Relaxed structures from a DFT study of Sc on In's site at the intrinsic stacking fault on (111) in InP (F-43m)

They can include metastable forms, forms that only their symmetry keeps from distorting, and reference structures, such as a clean host or a free molecule. Many lattices were held, and may come from another functional. Learned potentials proposed many of the starting structures, and made any amorphous part.

A periodic cell with the fault and a point defect at one site (95 In, 96 P and 1 Sc atoms), relaxed in r2SCAN:
192
Lattice="12.6145 -7.283 0 0 14.566 0 0 0 27.4822" pbc="T T T"
P 6.308 -3.642 2.566
P 10.513 -3.642 2.566
P 0 -0.001 2.566
P 4.205 0 2.565
P 8.41 0 2.565
P 2.103 3.641 2.565
P 6.307 3.641 2.566
P 10.512 3.641 2.566
P 0 7.282 2.566
P 4.205 7.283 2.565
P 8.41 7.282 2.566
P 2.103 10.925 2.566
In 8.41 -4.856 3.423
In 2.103 -1.214 3.424
In 6.308 -1.214 3.423
In 10.512 -1.214 3.423
In 0.001 2.427 3.424
In 4.204 2.427 3.424
In 8.41 2.427 3.423
In 2.103 6.069 3.423
In 6.307 6.069 3.423
In 10.512 6.069 3.424
In 0 9.71 3.423
In 4.205 9.71 3.423
P 8.41 -4.856 5.999
P 2.103 -1.213 6
P 6.307 -1.214 5.999
P 10.512 -1.215 5.999
P 0.002 2.426 6
P 4.203 2.426 6
P 8.41 2.427 5.999
P 2.103 6.068 5.999
P 6.307 6.068 5.999
P 10.512 6.068 6
P 0 9.71 5.999
P 4.205 9.71 5.999
In 10.513 -6.07 6.857
In 4.205 -2.428 6.856
In 8.41 -2.429 6.857
In 2.103 1.213 6.868
In 6.307 1.214 6.857
In 10.513 1.213 6.856
In 0.001 4.854 6.856
In 4.205 4.854 6.857
In 8.41 4.854 6.857
In 2.103 8.496 6.857
In 6.307 8.496 6.857
In 0.001 12.138 6.857
P 10.51 -6.069 9.432
P 8.41 -2.429 9.432
P 12.613 -2.428 9.431
P 2.103 1.213 9.442
P 6.309 1.215 9.432
P 10.512 1.213 9.431
P 4.207 4.855 9.432
P 8.41 4.855 9.432
P 2.102 8.496 9.432
P 6.307 8.496 9.431
P 0.001 12.135 9.432
P 4.205 12.136 9.432
In 6.308 -3.643 10.293
In 10.512 -3.642 10.296
In 4.214 -0.006 10.299
In 8.411 -0.001 10.293
In 6.308 3.641 10.298
In 10.512 3.64 10.293
In 2.103 3.651 10.298
In 0 7.283 10.293
In 4.205 7.282 10.293
In 8.409 7.282 10.293
In 12.606 7.277 10.299
In 2.103 10.923 10.297
P 10.515 -3.643 12.877
P 0.002 0.002 12.88
P 4.201 0.002 12.879
P 8.415 -0.003 12.874
P 2.102 3.638 12.879
P 6.304 3.64 12.878
P 10.507 3.637 12.874
P -0.001 7.29 12.874
P 4.205 7.288 12.874
P 8.403 7.281 12.874
P 2.103 10.928 12.877
P 6.312 10.92 12.874
In 4.213 -2.43 13.733
In 8.412 -2.429 13.736
Sc 2.102 1.214 13.713
In 6.313 1.207 13.733
In 10.512 1.214 13.74
In 0.002 4.864 13.733
In 4.202 4.863 13.734
In 8.407 4.854 13.736
In 12.606 4.853 13.733
In 2.103 8.499 13.736
In 6.306 8.496 13.74
In 10.505 8.491 13.733
P 10.512 -6.07 16.315
P 4.206 -2.425 16.315
P 8.41 -2.427 16.317
P 2.101 1.214 16.279
P 6.307 1.212 16.315
P 10.513 1.214 16.319
P 0.002 4.857 16.315
P 4.202 4.857 16.316
P 8.409 4.855 16.317
P 12.613 4.857 16.315
P 2.103 8.498 16.317
P 6.307 8.498 16.319
In 6.307 -3.639 17.174
In 10.513 -3.641 17.169
In 0.005 0.004 17.172
In 4.198 0.005 17.172
In 8.409 0.001 17.173
In 2.102 3.634 17.172
In 6.305 3.641 17.169
In 10.512 3.643 17.173
In 0.001 7.283 17.174
In 4.205 7.283 17.173
In 8.41 7.283 17.174
In 2.103 10.927 17.169
P 6.308 -3.641 19.749
P 10.512 -3.641 19.745
P 0 0 19.747
P 4.205 0 19.747
P 8.41 0.001 19.748
P 2.102 3.643 19.747
P 6.306 3.641 19.745
P 10.511 3.642 19.748
P 0 7.285 19.749
P 4.205 7.284 19.749
P 8.409 7.283 19.748
P 2.102 10.926 19.745
In 8.411 -4.855 20.605
In 2.102 -1.213 20.604
In 6.308 -1.213 20.605
In 10.513 -1.214 20.605
In 0 2.428 20.605
In 4.204 2.428 20.604
In 8.409 2.429 20.606
In 2.102 6.071 20.605
In 6.307 6.069 20.606
In 10.512 6.07 20.605
In 0.001 9.713 20.605
In 4.204 9.712 20.605
P 8.41 -4.855 23.181
P 2.102 -1.214 23.18
P 6.307 -1.213 23.181
P 10.512 -1.213 23.181
P 0 2.428 23.18
P 4.205 2.428 23.18
P 8.409 2.428 23.181
P 2.102 6.07 23.181
P 6.307 6.069 23.181
P 10.512 6.07 23.181
P 0 9.711 23.181
P 4.205 9.711 23.181
In 10.512 -6.068 24.039
In 4.205 -2.427 24.039
In 8.41 -2.427 24.039
In 2.103 1.214 24.038
In 6.307 1.214 24.039
In 10.512 1.215 24.039
In 0 4.855 24.039
In 4.204 4.856 24.039
In 8.41 4.856 24.039
In 2.103 8.498 24.039
In 6.307 8.497 24.039
In 0 12.139 24.039
P 10.512 -6.069 26.614
P 4.205 -2.428 26.614
P 8.41 -2.428 26.614
P 2.103 1.214 26.613
P 6.307 1.214 26.614
P 10.512 1.214 26.614
P 0 4.855 26.614
P 4.205 4.855 26.614
P 8.41 4.855 26.615
P 2.103 8.497 26.614
P 6.307 8.497 26.614
P 0 12.138 26.614
In 6.308 -3.642 27.472
In 10.512 -3.642 27.472
In 0 0 27.472
In 4.205 0 27.472
In 8.41 0 27.472
In 2.102 3.641 27.472
In 6.307 3.641 27.473
In 10.512 3.642 27.472
In 0 7.283 27.472
In 4.205 7.283 27.472
In 8.41 7.283 27.472
In 2.103 10.925 27.472

A periodic cell with the fault and a point defect at one site (95 In, 96 P and 1 Sc atoms), relaxed in r2SCAN:
192
Lattice="12.6145 -7.283 0 0 14.566 0 0 0 27.4822" pbc="T T T"
P 6.306 -3.641 2.565
P 10.512 -3.642 2.565
P 0 0 2.566
P 4.204 -0.001 2.565
P 8.409 0 2.565
P 2.102 3.641 2.566
P 6.308 3.642 2.565
P 10.512 3.642 2.565
P 0 7.282 2.565
P 4.205 7.283 2.565
P 8.41 7.282 2.565
P 2.102 10.925 2.565
In 8.409 -4.855 3.421
In 2.102 -1.214 3.426
In 6.307 -1.214 3.423
In 10.512 -1.214 3.423
In 0 2.427 3.426
In 4.205 2.428 3.421
In 8.41 2.427 3.423
In 2.103 6.069 3.423
In 6.307 6.069 3.423
In 10.512 6.069 3.426
In 0 9.71 3.421
In 4.204 9.71 3.423
P 8.408 -4.854 5.996
P 2.101 -1.213 6.001
P 6.307 -1.214 5.999
P 10.513 -1.215 5.999
P 0.001 2.426 6.001
P 4.208 2.429 5.996
P 8.41 2.428 5.999
P 2.102 6.068 5.999
P 6.309 6.069 5.999
P 10.514 6.07 6.001
P 0 9.708 5.996
P 4.205 9.711 5.999
In 10.507 -6.066 6.86
In 4.204 -2.427 6.858
In 8.41 -2.427 6.856
In 2.109 1.217 6.86
In 6.308 1.214 6.856
In 10.512 1.213 6.856
In 0.001 4.854 6.858
In 4.206 4.856 6.856
In 8.412 4.856 6.858
In 2.103 8.496 6.856
In 6.307 8.496 6.856
In 0.001 12.132 6.86
P 10.526 -6.076 9.437
P 4.203 -2.426 9.434
P 8.407 -2.425 9.431
P 2.091 1.206 9.437
P 6.311 1.216 9.431
P 10.512 1.21 9.431
P 0.001 4.852 9.433
P 4.209 4.858 9.431
P 8.413 4.857 9.433
P 2.103 8.493 9.431
P 6.305 8.498 9.431
P 0.001 12.153 9.438
In 6.306 -3.64 10.295
In 10.507 -3.642 10.29
Sc 0.002 0 10.301
In 4.208 0.006 10.29
In 8.41 0 10.297
In 2.11 3.64 10.29
In 6.31 3.643 10.295
In 10.517 3.637 10.29
In 0.001 7.28 10.295
In 4.206 7.283 10.297
In 8.409 7.289 10.29
In 2.099 10.919 10.291
P 6.308 -3.641 12.875
P 10.512 -3.644 12.873
P 0 0 12.859
P 4.205 0.002 12.873
P 8.411 0 12.876
P 2.105 3.639 12.873
P 6.309 3.642 12.875
P 10.516 3.641 12.873
P 0.001 7.282 12.875
P 4.206 7.283 12.876
P 8.411 7.285 12.873
P 2.101 10.924 12.874
In 10.515 -6.071 13.742
In 4.204 -2.427 13.732
In 8.411 -2.428 13.736
In 2.101 1.212 13.742
In 6.307 1.214 13.735
In 10.513 1.214 13.735
In 0.001 4.853 13.732
In 4.205 4.854 13.735
In 8.412 4.856 13.732
In 2.103 8.497 13.735
In 6.309 8.497 13.735
In 0.001 12.14 13.742
P 10.512 -6.069 16.321
P 4.206 -2.428 16.315
P 8.41 -2.427 16.317
P 2.104 1.214 16.321
P 6.308 1.214 16.316
P 10.513 1.213 16.316
P 0.001 4.855 16.314
P 4.206 4.855 16.316
P 8.41 4.855 16.314
P 2.103 8.496 16.316
P 6.308 8.497 16.316
P 0.001 12.137 16.322
In 6.308 -3.641 17.172
In 10.513 -3.64 17.174
In 0.001 0 17.173
In 4.207 -0.001 17.174
In 8.41 0 17.173
In 2.103 3.643 17.173
In 6.308 3.642 17.172
In 10.511 3.641 17.174
In 0.001 7.283 17.172
In 4.206 7.283 17.172
In 8.409 7.282 17.174
In 2.105 10.924 17.174
P 6.307 -3.642 19.747
P 10.512 -3.641 19.749
P 0 0 19.748
P 4.205 -0.001 19.749
P 8.41 0 19.748
P 2.102 3.642 19.748
P 6.308 3.641 19.747
P 10.512 3.641 19.749
P 0 7.283 19.747
P 4.205 7.283 19.748
P 8.41 7.282 19.749
P 2.103 10.924 19.749
In 8.41 -4.855 20.605
In 2.102 -1.214 20.606
In 6.308 -1.214 20.606
In 10.512 -1.213 20.606
In 0 2.427 20.606
In 4.205 2.428 20.605
In 8.409 2.427 20.606
In 2.103 6.069 20.606
In 6.307 6.069 20.606
In 10.513 6.069 20.606
In 0 9.71 20.605
In 4.206 9.71 20.606
P 8.409 -4.856 23.181
P 2.102 -1.214 23.181
P 6.307 -1.214 23.181
P 10.512 -1.214 23.181
P 0 2.427 23.181
P 4.205 2.427 23.181
P 8.409 2.428 23.181
P 2.102 6.069 23.181
P 6.307 6.069 23.182
P 10.512 6.069 23.182
P 0 9.71 23.181
P 4.205 9.71 23.181
In 10.512 -6.069 24.039
In 4.204 -2.428 24.039
In 8.41 -2.428 24.039
In 2.103 1.214 24.039
In 6.307 1.213 24.039
In 10.512 1.214 24.039
In 0 4.855 24.039
In 4.204 4.855 24.039
In 8.41 4.855 24.039
In 2.103 8.497 24.039
In 6.307 8.496 24.039
In 0 12.138 24.039
P 10.512 -6.069 26.615
P 4.204 -2.428 26.614
P 8.409 -2.428 26.615
P 2.102 1.214 26.615
P 6.307 1.213 26.614
P 10.512 1.214 26.614
P 0 4.855 26.614
P 4.204 4.855 26.615
P 8.409 4.855 26.614
P 2.102 8.497 26.614
P 6.307 8.496 26.614
P 0 12.138 26.615
In 6.307 -3.642 27.472
In 10.512 -3.642 27.472
In 0 0 27.473
In 4.204 0 27.472
In 8.409 0 27.472
In 2.102 3.641 27.472
In 6.307 3.641 27.472
In 10.512 3.641 27.472
In 0 7.283 27.472
In 4.205 7.283 27.472
In 8.41 7.283 27.472
In 2.102 10.924 27.472

A periodic cell with the fault and a point defect at one site (95 In, 96 P and 1 Sc atoms), relaxed in r2SCAN:
192
Lattice="12.6145 -7.283 0 0 14.566 0 0 0 27.4822" pbc="T T T"
P 6.307 -3.642 2.566
P 10.512 -3.642 2.565
P 0 0 2.565
P 4.205 0 2.565
P 8.41 0 2.566
P 2.102 3.641 2.565
P 6.307 3.641 2.566
P 10.512 3.642 2.565
P 0 7.283 2.566
P 4.205 7.283 2.566
P 8.41 7.283 2.565
P 2.103 10.924 2.565
In 8.41 -4.856 3.423
In 2.103 -1.214 3.423
In 6.307 -1.214 3.424
In 10.512 -1.214 3.423
In 0 2.428 3.423
In 4.205 2.427 3.423
In 8.41 2.428 3.423
In 2.103 6.069 3.423
In 6.308 6.069 3.423
In 10.513 6.069 3.423
In 0 9.711 3.423
In 4.205 9.711 3.423
P 8.411 -4.856 5.999
P 2.103 -1.214 5.999
P 6.308 -1.214 5.999
P 10.513 -1.214 5.999
P 0.001 2.428 5.999
P 4.205 2.427 5.999
P 8.411 2.427 5.999
P 2.103 6.069 5.999
P 6.308 6.069 5.999
P 10.513 6.069 5.999
P 0.001 9.711 5.999
P 4.206 9.711 5.999
In 10.514 -6.07 6.859
In 4.206 -2.427 6.857
In 8.411 -2.428 6.857
In 2.102 1.213 6.858
In 6.308 1.214 6.857
In 10.513 1.214 6.857
In 0.001 4.855 6.857
In 4.206 4.855 6.857
In 8.411 4.855 6.857
In 2.103 8.497 6.857
In 6.308 8.497 6.857
In 0.001 12.139 6.858
P 10.515 -6.07 9.434
P 4.207 -2.428 9.432
P 8.411 -2.428 9.432
P 2.102 1.213 9.433
P 6.309 1.214 9.432
P 10.514 1.214 9.432
P 0.002 4.856 9.432
P 4.206 4.855 9.432
P 8.411 4.855 9.432
P 2.104 8.497 9.432
P 6.309 8.497 9.432
P 0.001 12.14 9.434
In 6.309 -3.641 10.295
In 10.514 -3.642 10.293
In 0.002 0 10.305
In 4.206 0 10.293
In 8.411 0 10.294
In 2.104 3.641 10.293
In 6.309 3.642 10.294
In 10.514 3.642 10.294
In 0.002 7.283 10.295
In 4.207 7.283 10.294
In 8.412 7.283 10.293
In 2.104 10.925 10.293
P 6.309 -3.642 12.875
P 10.514 -3.639 12.875
P 0.001 0 12.886
P 4.208 -0.002 12.875
P 8.411 0 12.875
P 2.103 3.644 12.875
P 6.309 3.641 12.875
P 10.511 3.64 12.875
P 0.002 7.283 12.875
P 4.206 7.283 12.875
P 8.409 7.281 12.875
P 2.106 10.924 12.875
In 10.504 -6.064 13.74
In 4.207 -2.428 13.739
In 8.411 -2.428 13.736
In 2.112 1.219 13.74
In 6.309 1.214 13.735
In 10.513 1.213 13.736
In 0.001 4.857 13.739
In 4.206 4.855 13.735
In 8.41 4.855 13.739
In 2.104 8.497 13.735
In 6.308 8.497 13.736
In 0.001 12.128 13.74
P 10.513 -6.07 16.321
P 4.203 -2.426 16.319
P 8.405 -2.424 16.316
P 2.102 1.213 16.321
P 6.313 1.215 16.316
P 10.512 1.208 16.316
P 0 4.852 16.319
P 4.21 4.859 16.316
P 8.412 4.856 16.319
P 2.104 8.491 16.316
P 6.302 8.499 16.316
P 0 12.139 16.321
Sc 0.001 0 17.14
In 6.305 -3.64 17.174
In 10.505 -3.639 17.171
In 4.211 0.006 17.171
In 8.41 0 17.177
In 2.111 3.644 17.171
In 6.31 3.642 17.175
In 10.514 3.633 17.171
In 0.001 7.28 17.174
In 4.206 7.283 17.177
In 8.404 7.288 17.171
In 2.101 10.916 17.171
P 6.307 -3.642 19.749
P 10.512 -3.643 19.748
P 0 -0.001 19.71
P 4.203 -0.001 19.748
P 2.101 3.64 19.748
P 6.307 3.641 19.749
P 10.512 3.643 19.748
P -0.001 7.282 19.749
P 8.411 7.282 19.748
P 2.102 10.925 19.748
P 8.409 0 19.751
P 4.204 7.282 19.751
In 8.41 -4.856 20.605
In 2.095 -1.21 20.604
In 6.305 -1.214 20.606
In 10.512 -1.216 20.606
In 0 2.418 20.604
In 4.204 2.427 20.605
In 8.411 2.429 20.606
In 2.101 6.067 20.606
In 6.308 6.07 20.606
In 10.52 6.073 20.605
In 0 9.71 20.605
In 4.203 9.711 20.606
P 8.409 -4.856 23.181
P 2.102 -1.214 23.179
P 6.307 -1.215 23.181
P 10.511 -1.214 23.181
P -0.001 2.428 23.179
P 4.204 2.427 23.181
P 8.409 2.427 23.182
P 2.102 6.069 23.182
P 6.306 6.068 23.181
P 10.511 6.068 23.18
P -0.001 9.71 23.181
P 4.205 9.71 23.181
In 10.512 -6.069 24.037
In 4.205 -2.428 24.038
In 8.41 -2.428 24.039
In 2.102 1.213 24.037
In 6.306 1.213 24.039
In 10.512 1.214 24.039
In -0.001 4.855 24.038
In 4.204 4.855 24.039
In 8.409 4.855 24.038
In 2.102 8.497 24.039
In 6.307 8.496 24.039
In -0.001 12.138 24.037
P 10.512 -6.069 26.613
P 4.204 -2.428 26.614
P 8.409 -2.428 26.615
P 2.102 1.214 26.613
P 6.307 1.213 26.615
P 10.512 1.214 26.615
P -0.001 4.855 26.614
P 4.204 4.855 26.615
P 8.409 4.855 26.614
P 2.102 8.497 26.615
P 6.307 8.496 26.615
P 0 12.138 26.613
In 6.307 -3.642 27.472
In 10.512 -3.642 27.472
In 0 0 27.471
In 4.204 0 27.472
In 8.41 0 27.472
In 2.102 3.641 27.471
In 6.307 3.641 27.472
In 10.512 3.642 27.472
In 0 7.283 27.472
In 4.205 7.283 27.472
In 8.41 7.283 27.472
In 2.102 10.924 27.472

A periodic cell with the fault and a point defect at one site (95 In, 96 P and 1 Sc atoms), relaxed in r2SCAN:
192
Lattice="12.6145 -7.283 0 0 14.566 0 0 0 27.4822" pbc="T T T"
P 6.308 -3.643 2.566
P 10.512 -3.642 2.565
P 4.207 -0.002 2.568
P 8.41 -0.001 2.565
P 2.103 3.643 2.568
P 6.308 3.641 2.565
P 10.512 3.641 2.565
P 0 7.283 2.565
P 4.205 7.283 2.565
P 8.409 7.282 2.565
P 12.613 7.281 2.568
P 2.103 10.924 2.564
In 8.411 -4.856 3.423
In 2.103 -1.215 3.423
In 6.31 -1.216 3.425
In 10.513 -1.215 3.423
In 0 2.427 3.422
In 4.206 2.427 3.423
In 8.41 2.427 3.424
In 2.103 6.071 3.424
In 6.307 6.068 3.423
In 10.51 6.067 3.424
In 0.001 9.711 3.423
In 4.205 9.71 3.423
P 8.41 -4.856 5.999
P 2.103 -1.214 5.998
P 6.308 -1.214 6
P 10.513 -1.214 5.999
P 0 2.428 5.998
P 4.205 2.428 5.998
P 8.41 2.427 5.999
P 2.103 6.069 6
P 6.308 6.069 5.999
P 10.512 6.069 6
P 0 9.711 5.999
P 4.205 9.71 5.999
In 10.513 -6.069 6.857
In 4.206 -2.428 6.857
In 8.411 -2.428 6.857
In 2.103 1.214 6.856
In 6.308 1.214 6.857
In 10.513 1.214 6.857
In 0.001 4.855 6.857
In 4.206 4.855 6.857
In 8.41 4.855 6.857
In 2.103 8.497 6.857
In 6.308 8.497 6.857
In 0.001 12.138 6.857
P 10.513 -6.069 9.432
P 4.206 -2.427 9.432
P 8.411 -2.427 9.432
P 2.103 1.214 9.431
P 6.308 1.214 9.432
P 10.513 1.214 9.432
P 0.001 4.856 9.432
P 4.206 4.856 9.432
P 8.41 4.856 9.432
P 2.103 8.497 9.432
P 6.308 8.497 9.432
P 0.001 12.139 9.432
In 6.308 -3.641 10.294
In 10.513 -3.641 10.294
In 0.001 0 10.293
In 4.206 0.001 10.293
In 8.41 0 10.294
In 2.103 3.642 10.293
In 6.308 3.642 10.295
In 10.513 3.642 10.294
In 0.001 7.283 10.294
In 4.206 7.283 10.294
In 8.411 7.284 10.294
In 2.103 10.925 10.294
P 6.308 -3.641 12.875
P 10.513 -3.641 12.875
P 0.001 0.001 12.874
P 4.205 0.001 12.874
P 8.41 0.001 12.874
P 2.103 3.642 12.874
P 6.308 3.642 12.875
P 10.513 3.642 12.874
P 0 7.283 12.875
P 4.205 7.283 12.875
P 8.41 7.284 12.874
P 2.103 10.925 12.875
In 10.513 -6.069 13.735
In 4.205 -2.427 13.735
In 8.41 -2.427 13.735
In 2.103 1.214 13.736
In 6.307 1.214 13.735
In 10.512 1.214 13.735
In 0.001 4.856 13.735
In 4.205 4.856 13.735
In 8.41 4.856 13.735
In 2.103 8.497 13.735
In 6.308 8.497 13.736
In 0 12.139 13.735
P 10.513 -6.069 16.316
P 4.206 -2.426 16.316
P 8.409 -2.427 16.316
P 2.103 1.215 16.316
P 6.307 1.214 16.316
P 10.513 1.215 16.316
P 0.001 4.856 16.316
P 4.205 4.856 16.316
P 8.411 4.857 16.316
P 2.103 8.497 16.316
P 6.308 8.498 16.316
P 0 12.14 16.316
In 6.307 -3.641 17.173
In 10.512 -3.641 17.169
In 0.001 0.001 17.175
In 4.205 0.001 17.174
In 8.41 0.001 17.173
In 2.103 3.642 17.174
In 6.308 3.642 17.17
In 10.513 3.642 17.173
In 0 7.283 17.173
In 4.206 7.283 17.173
In 8.41 7.284 17.173
In 2.103 10.925 17.169
P 6.307 -3.641 19.748
P 10.509 -3.64 19.744
P 0.001 0.002 19.749
P 4.204 0.001 19.749
P 8.409 0 19.748
P 2.103 3.641 19.749
P 6.31 3.643 19.744
P 10.512 3.642 19.748
P 0 7.283 19.748
P 4.205 7.283 19.748
P 8.41 7.283 19.748
P 2.102 10.921 19.744
In 8.409 -4.855 20.605
In 12.609 -4.851 20.607
In 6.306 -1.213 20.606
In 10.512 -1.213 20.606
In 4.211 2.431 20.607
In 8.41 2.428 20.605
In 2.103 6.068 20.607
In 6.308 6.07 20.605
In 10.514 6.07 20.606
In 0 9.711 20.605
In 4.205 9.711 20.605
In 2.103 13.346 20.606
P 8.406 -4.854 23.181
P 2.103 -1.203 23.184
P 6.305 -1.213 23.182
P 10.509 -1.212 23.181
P 0.012 2.421 23.185
P 4.194 2.42 23.185
P 8.413 2.429 23.181
P 2.102 6.066 23.182
P 6.31 6.07 23.181
P 10.515 6.07 23.182
P 0 9.706 23.181
P 4.206 9.706 23.181
In 10.51 -6.064 24.035
In 8.408 -2.427 24.04
In 12.609 -2.429 24.036
Sc 2.103 1.212 24.035
In 6.309 1.218 24.036
In 10.512 1.214 24.042
In 4.21 4.853 24.035
In 8.413 4.856 24.04
In 2.103 8.494 24.04
In 6.308 8.496 24.042
In 0.005 12.133 24.035
In 4.201 12.133 24.036
P 10.514 -6.07 26.613
P 4.205 -2.427 26.613
P 8.41 -2.428 26.615
P 2.103 1.212 26.598
P 6.306 1.212 26.613
P 10.512 1.214 26.617
P 0.002 4.853 26.614
P 4.204 4.853 26.613
P 8.41 4.855 26.615
P 2.103 8.496 26.615
P 6.308 8.496 26.616
P 0.001 12.139 26.613
In 6.306 -3.641 27.472
In 10.513 -3.642 27.471
In 0.004 0.001 27.477
In 4.202 0.001 27.477
In 8.409 0 27.472
In 2.103 3.636 27.477
In 6.308 3.64 27.471
In 10.514 3.642 27.472
In 0.001 7.281 27.472
In 4.205 7.28 27.471
In 8.412 7.283 27.471
In 2.103 10.924 27.471

A periodic cell with the fault and a point defect at one site (95 In, 96 P and 1 Sc atoms), relaxed in r2SCAN:
192
Lattice="12.6145 -7.283 0 0 14.566 0 0 0 27.4822" pbc="T T T"
P 6.307 -3.641 2.566
P 10.513 -3.643 2.565
P 0 0.001 2.55
P 4.203 0 2.564
P 8.409 0.001 2.567
P 2.101 3.64 2.565
P 6.307 3.642 2.566
P 10.512 3.644 2.565
P -0.001 7.283 2.566
P 4.204 7.283 2.567
P 8.411 7.283 2.565
P 2.102 10.926 2.564
In 8.41 -4.855 3.423
In 2.099 -1.211 3.428
In 6.305 -1.213 3.423
In 10.512 -1.215 3.423
In 0 2.424 3.429
In 4.204 2.428 3.423
In 8.411 2.429 3.423
In 2.102 6.068 3.423
In 6.309 6.071 3.423
In 10.515 6.072 3.429
In 0 9.712 3.423
In 4.203 9.712 3.423
P 8.409 -4.855 5.999
P 2.104 -1.215 6.002
P 6.307 -1.213 5.999
P 10.512 -1.213 5.999
P 0 2.43 6.002
P 4.204 2.428 5.999
P 8.409 2.428 5.999
P 2.102 6.07 5.999
P 6.306 6.069 5.999
P 10.51 6.068 6.003
P 0 9.711 5.999
P 4.205 9.71 5.999
In 10.512 -6.069 6.856
In 4.207 -2.429 6.858
In 8.41 -2.427 6.857
In 2.103 1.214 6.856
In 6.307 1.214 6.857
In 10.512 1.215 6.857
In 0 4.859 6.858
In 4.204 4.855 6.857
In 8.407 4.854 6.858
In 2.102 8.498 6.857
In 6.307 8.497 6.857
In 0 12.139 6.857
P 10.512 -6.069 9.431
P 4.205 -2.428 9.433
P 8.41 -2.427 9.432
P 2.102 1.214 9.431
P 6.307 1.214 9.432
P 10.512 1.214 9.432
P 0 4.856 9.433
P 4.205 4.856 9.432
P 8.409 4.855 9.433
P 2.102 8.497 9.432
P 6.307 8.497 9.432
P 0 12.139 9.432
In 6.308 -3.641 10.295
In 10.512 -3.641 10.294
In 0 0.001 10.294
In 4.205 0.001 10.294
In 8.41 0.001 10.294
In 2.102 3.642 10.294
In 6.307 3.642 10.295
In 10.512 3.642 10.294
In 0 7.284 10.295
In 4.205 7.283 10.294
In 8.41 7.284 10.294
In 2.102 10.925 10.294
P 6.307 -3.641 12.875
P 10.512 -3.641 12.875
P 0 0 12.875
P 4.205 0 12.875
P 8.409 0.001 12.875
P 2.102 3.642 12.875
P 6.307 3.642 12.876
P 10.512 3.642 12.875
P 0 7.284 12.876
P 4.205 7.283 12.875
P 8.409 7.283 12.874
P 2.102 10.925 12.875
In 10.512 -6.069 13.735
In 4.204 -2.427 13.735
In 8.41 -2.427 13.736
In 2.102 1.214 13.736
In 6.307 1.214 13.736
In 10.511 1.214 13.736
In 0 4.856 13.735
In 4.204 4.856 13.736
In 8.409 4.856 13.735
In 2.102 8.497 13.736
In 6.307 8.497 13.736
In 0 12.139 13.736
P 10.512 -6.068 16.316
P 4.205 -2.427 16.316
P 8.41 -2.427 16.317
P 2.102 1.214 16.317
P 6.307 1.214 16.317
P 10.512 1.215 16.317
P 0 4.856 16.316
P 4.205 4.856 16.317
P 8.41 4.856 16.316
P 2.102 8.498 16.317
P 6.307 8.497 16.316
P 0 12.139 16.317
In 6.307 -3.641 17.172
In 10.513 -3.641 17.173
In 0 0.001 17.174
In 4.205 0.001 17.173
In 8.41 0.001 17.173
In 2.102 3.642 17.173
In 6.308 3.642 17.172
In 10.512 3.643 17.173
In 0 7.283 17.173
In 4.205 7.284 17.173
In 8.41 7.284 17.172
In 2.103 10.925 17.173
P 6.307 -3.64 19.747
P 10.513 -3.641 19.748
P 0 0.001 19.749
P 4.205 0 19.748
P 8.41 0.001 19.748
P 2.102 3.642 19.748
P 6.308 3.643 19.747
P 10.512 3.643 19.748
P 0 7.283 19.748
P 4.205 7.284 19.748
P 8.41 7.283 19.747
P 2.103 10.926 19.748
In 8.41 -4.854 20.602
In 2.103 -1.213 20.608
In 6.308 -1.213 20.606
In 10.512 -1.213 20.606
In 0 2.428 20.608
In 4.206 2.429 20.603
In 8.41 2.428 20.606
In 2.103 6.07 20.606
In 6.308 6.071 20.606
In 10.513 6.07 20.608
In 0 9.711 20.603
In 4.205 9.711 20.606
P 8.407 -4.853 23.178
P 2.102 -1.212 23.183
P 6.307 -1.213 23.181
P 10.512 -1.213 23.182
P 0 2.426 23.183
P 4.207 2.43 23.178
P 8.41 2.43 23.181
P 2.101 6.069 23.181
P 6.308 6.07 23.181
P 10.514 6.071 23.183
P 0 9.708 23.178
P 4.205 9.712 23.181
In 10.506 -6.065 24.041
In 4.204 -2.426 24.04
In 8.41 -2.426 24.039
In 2.109 1.218 24.041
In 6.308 1.214 24.039
In 10.511 1.215 24.039
In 0 4.854 24.04
In 4.205 4.857 24.039
In 8.412 4.857 24.04
In 2.104 8.497 24.039
In 6.307 8.497 24.039
In 0.001 12.132 24.041
P 10.523 -6.074 26.62
P 4.202 -2.426 26.616
P 8.407 -2.425 26.614
P 2.092 1.208 26.619
P 6.311 1.216 26.614
P 10.512 1.211 26.615
P 0 4.854 26.616
P 4.208 4.858 26.614
P 8.412 4.857 26.615
P 2.103 8.493 26.614
P 6.304 8.499 26.614
P 0 12.151 26.619
In 6.305 -3.64 27.473
In 10.506 -3.641 27.469
Sc 0 0.001 27.469
In 4.207 0.006 27.469
In 8.41 0 27.475
In 2.108 3.641 27.469
In 6.309 3.643 27.473
In 10.515 3.638 27.469
In 0 7.281 27.473
In 4.206 7.283 27.475
In 8.408 7.289 27.469
In 2.099 10.92 27.469
